Relaxed structures from a DFT study of these cases:
- the reaction Li* + F* + H2(g) → LiH* + HF(g) at a top Li atom (originally bonded to 5 F) on LiF(100)
- the reaction LiH* → Li vacancy + LiH(g) at a top Li atom (originally bonded to 5 F) on LiF(100)
- the reaction Li* + F* → Li vacancy + LiF(g) at a top Li atom (originally bonded to 5 F) on LiF(100)
- the reaction Li* + F* + H2(g) → Li vacancy + LiH(g) + HF(g) at a top Li atom (originally bonded to 5 F) on LiF(100)
- the etch reaction LiF(s) + H2(g) → LiH(g) + HF(g) of bulk LiF (Fm-3m)
- the reaction Li* + F* + SiH4(g) → LiH* + SiH3F(g) at a top Li atom (originally bonded to 5 F) on LiF(100)
- the reaction Li* + F* + SiH4(g) → Li vacancy + LiH(g) + SiH3F(g) at a top Li atom (originally bonded to 5 F) on LiF(100)
- a top Li atom (originally bonded to 5 F) carrying 1 H (the surface has 1 F fewer) on LiF(100)

They can include metastable forms and reference structures, such as a clean host or a free molecule. Learned potentials proposed many of the starting structures, and made any amorphous part.

A slab (74 F, 1 H and 75 Li atoms), relaxed in r2SCAN+rVV10 with the first 60 atoms held:
150
Lattice="11.5842 0 0 -5.4514 10.2214 0 0 0 27.5" pbc="T T F"
F 0 0 6
F 2.726 0.682 6
F 5.452 1.363 6
F 8.177 2.044 6
F -0.681 2.726 6
F 2.045 3.407 6
F 4.77 4.088 6
F 7.496 4.77 6
F -1.363 5.451 6
F 1.363 6.133 6
F 4.089 6.814 6
F 6.814 7.496 6
F -2.044 8.177 6
F 0.682 8.859 6
F 3.407 9.54 6
Li 7.155 0.34 6.057
Li 9.881 1.022 6.057
Li 1.022 1.703 6.057
Li 3.748 2.385 6.057
Li 6.473 3.066 6.057
Li 9.199 3.748 6.058
Li 0.341 4.429 6.057
Li 3.066 5.111 6.057
Li 5.792 5.792 6.057
Li -3.066 6.473 6.057
Li -0.341 7.155 6.058
Li 2.385 7.836 6.057
Li 5.111 8.518 6.057
Li -3.748 9.199 6.057
Li -1.022 9.881 6.058
Li 0 0 7.998
F 7.155 0.341 8.009
Li 2.725 0.681 7.998
F 9.881 1.022 8.008
Li 5.451 1.363 7.999
F 1.023 1.704 8.008
Li 8.177 2.044 7.998
F 3.748 2.385 8.009
Li -0.682 2.725 7.998
F 6.474 3.067 8.008
Li 2.044 3.407 7.998
F 9.2 3.748 8.008
Li 4.77 4.088 7.998
F 0.341 4.429 8.008
Li 7.495 4.77 7.998
F 3.067 5.111 8.009
Li -1.363 5.451 7.998
F 5.793 5.792 8.008
Li 1.363 6.133 7.998
F -3.066 6.474 8.008
Li 4.088 6.814 7.998
F -0.34 7.155 8.008
Li 6.814 7.495 7.998
F 2.385 7.837 8.009
Li -2.045 8.177 7.998
F 5.111 8.518 8.008
Li 0.681 8.858 7.998
F -3.747 9.199 8.008
Li 3.407 9.54 7.998
F -1.022 9.881 8.008
F 0 0 9.994
Li 7.155 0.341 9.993
F 2.726 0.681 9.993
Li 9.881 1.022 9.994
F 5.452 1.364 9.992
Li 1.021 1.703 9.992
F 8.178 2.044 9.993
Li 3.748 2.385 9.993
F -0.681 2.726 9.993
Li 6.473 3.067 9.994
F 2.045 3.408 9.994
Li 9.199 3.748 9.992
F 4.77 4.09 9.995
Li 0.341 4.429 9.993
F 7.495 4.771 9.993
Li 3.065 5.11 9.995
F -1.362 5.451 9.992
Li 5.793 5.793 9.994
F 1.365 6.133 9.995
Li -3.068 6.474 9.993
F 4.089 6.814 9.995
Li -0.34 7.155 9.993
F 6.813 7.495 9.995
Li 2.385 7.837 9.994
F -2.045 8.177 9.993
Li 5.111 8.519 9.994
F 0.681 8.858 9.993
Li -3.747 9.2 9.993
F 3.407 9.538 9.995
Li -1.022 9.881 9.993
Li 0.001 0.001 11.988
F 7.154 0.341 11.976
Li 2.726 0.682 11.987
F 9.881 1.024 11.977
Li 5.451 1.363 11.988
F 1.022 1.704 11.977
Li 8.177 2.044 11.986
F 3.747 2.384 11.977
Li -0.682 2.726 11.988
F 6.475 3.066 11.977
Li 2.042 3.404 11.987
F 9.199 3.748 11.976
Li 4.768 4.09 11.994
F 0.34 4.428 11.977
Li 7.497 4.769 11.987
F 3.067 5.112 11.986
Li -1.362 5.451 11.986
F 5.791 5.793 11.985
Li 1.364 6.134 11.994
F -3.065 6.474 11.976
Li 4.089 6.813 11.981
F -0.34 7.156 11.976
Li 6.813 7.496 11.996
F 2.387 7.835 11.985
Li -2.044 8.178 11.987
F 5.111 8.517 11.986
Li 0.681 8.86 11.987
F -3.747 9.201 11.977
Li 3.408 9.539 11.993
F -1.022 9.881 11.976
Li 7.156 0.345 13.928
Li 9.876 1.03 13.929
Li 1.023 1.703 13.93
Li 3.751 2.379 13.929
Li 6.474 3.062 13.927
Li 9.198 3.75 13.928
Li 0.334 4.429 13.929
Li 3.05 5.082 13.944
Li 5.819 5.776 13.943
Li -3.06 6.476 13.927
Li -0.345 7.155 13.928
Li 2.357 7.851 13.943
Li 5.127 8.547 13.944
Li -3.742 9.2 13.928
Li -1.022 9.88 13.928
F 0.004 0.005 13.989
F 2.728 0.682 13.988
F 5.453 1.36 13.986
F 8.176 2.049 13.987
F -0.683 2.727 13.987
F 2.04 3.402 13.99
F 4.773 4.076 13.985
F 7.5 4.769 13.989
F -1.366 5.451 13.987
F 1.35 6.13 13.984
F 6.827 7.5 13.984
F -2.04 8.179 13.987
F 0.679 8.86 13.989
F 3.404 9.554 13.985
H 4.088 6.815 14.073

A slab (74 F, 1 H and 75 Li atoms), relaxed in r2SCAN+rVV10 with the first 60 atoms held:
150
Lattice="11.5842 0 0 -5.4514 10.2214 0 0 0 27.5" pbc="T T F"
F 0 0 6
F 2.726 0.682 6
F 5.452 1.363 6
F 8.177 2.044 6
F -0.681 2.726 6
F 2.045 3.407 6
F 4.77 4.088 6
F 7.496 4.77 6
F -1.363 5.451 6
F 1.363 6.133 6
F 4.089 6.814 6
F 6.814 7.496 6
F -2.044 8.177 6
F 0.682 8.859 6
F 3.407 9.54 6
Li 7.155 0.34 6.057
Li 9.881 1.022 6.057
Li 1.022 1.703 6.057
Li 3.748 2.385 6.057
Li 6.473 3.066 6.057
Li 9.199 3.748 6.058
Li 0.341 4.429 6.057
Li 3.066 5.111 6.057
Li 5.792 5.792 6.057
Li -3.066 6.473 6.057
Li -0.341 7.155 6.058
Li 2.385 7.836 6.057
Li 5.111 8.518 6.057
Li -3.748 9.199 6.057
Li -1.022 9.881 6.058
Li 0 0 7.998
F 7.155 0.341 8.009
Li 2.725 0.681 7.998
F 9.881 1.022 8.008
Li 5.451 1.363 7.999
F 1.023 1.704 8.008
Li 8.177 2.044 7.998
F 3.748 2.385 8.009
Li -0.682 2.725 7.998
F 6.474 3.067 8.008
Li 2.044 3.407 7.998
F 9.2 3.748 8.008
Li 4.77 4.088 7.998
F 0.341 4.429 8.008
Li 7.495 4.77 7.998
F 3.067 5.111 8.009
Li -1.363 5.451 7.998
F 5.793 5.792 8.008
Li 1.363 6.133 7.998
F -3.066 6.474 8.008
Li 4.088 6.814 7.998
F -0.34 7.155 8.008
Li 6.814 7.495 7.998
F 2.385 7.837 8.009
Li -2.045 8.177 7.998
F 5.111 8.518 8.008
Li 0.681 8.858 7.998
F -3.747 9.199 8.008
Li 3.407 9.54 7.998
F -1.022 9.881 8.008
F 0 0 9.994
Li 7.155 0.342 9.993
F 2.727 0.681 9.994
Li 9.881 1.022 9.993
F 5.452 1.364 9.994
Li 1.022 1.703 9.993
F 8.178 2.045 9.994
Li 3.748 2.384 9.993
F -0.681 2.726 9.994
Li 6.474 3.068 9.995
F 2.045 3.407 9.994
Li 9.201 3.748 9.993
F 4.77 4.088 9.994
Li 0.342 4.429 9.994
F 7.497 4.769 9.994
Li 3.067 5.111 9.995
F -1.362 5.452 9.994
Li 5.793 5.792 9.987
F 1.363 6.133 9.994
Li -3.068 6.473 9.995
F 4.089 6.815 9.993
Li -0.341 7.155 9.994
F 6.814 7.496 9.993
Li 2.384 7.837 9.993
F -2.045 8.177 9.994
Li 5.111 8.517 9.995
F 0.68 8.859 9.994
Li -3.747 9.201 9.993
F 3.407 9.539 9.994
Li -1.022 9.881 9.994
Li 0 0.001 11.991
F 7.155 0.341 11.979
Li 2.726 0.682 11.991
F 9.88 1.023 11.979
Li 5.451 1.362 11.991
F 1.022 1.704 11.979
Li 8.178 2.044 11.99
F 3.747 2.384 11.98
Li -0.681 2.726 11.991
F 6.474 3.064 11.98
Li 2.043 3.406 11.99
F 9.2 3.748 11.98
Li 4.765 4.082 11.991
F 0.341 4.429 11.98
Li 7.502 4.766 11.992
F 3.065 5.111 11.98
Li -1.361 5.451 11.989
H 5.793 5.792 11.984
Li 1.362 6.134 11.99
F -3.063 6.474 11.98
Li 4.082 6.818 11.992
F -0.34 7.155 11.979
Li 6.818 7.503 11.992
F 2.384 7.837 11.979
Li -2.043 8.178 11.99
F 5.11 8.52 11.98
Li 0.682 8.859 11.99
F -3.747 9.2 11.98
Li 3.407 9.541 11.99
F -1.022 9.881 11.98
Li 7.156 0.341 13.931
Li 9.879 1.022 13.931
Li 1.023 1.704 13.932
Li 3.748 2.385 13.933
Li 6.474 3.068 13.93
Li 9.201 3.748 13.933
Li 0.342 4.429 13.932
Li 3.068 5.111 13.931
Li 5.792 5.793 13.939
Li -3.066 6.473 13.93
Li -0.341 7.156 13.931
Li 2.383 7.837 13.932
Li 5.111 8.518 13.931
Li -3.748 9.2 13.932
Li -1.023 9.881 13.932
F 0.001 0 13.99
F 2.726 0.682 13.991
F 5.452 1.363 13.991
F 8.178 2.045 13.99
F -0.681 2.725 13.99
F 2.044 3.407 13.991
F 4.769 4.087 13.994
F 7.497 4.77 13.994
F -1.362 5.451 13.991
F 1.363 6.134 13.989
F 4.086 6.816 13.994
F 6.815 7.498 13.994
F -2.044 8.177 13.991
F 0.682 8.859 13.99
F 3.406 9.541 13.99

A molecule (1 H and 1 Li atoms), relaxed in r2SCAN+rVV10:
2
pbc="F F F"
Li -0.003 -0.58 0.554
H 0.003 0.58 -0.554
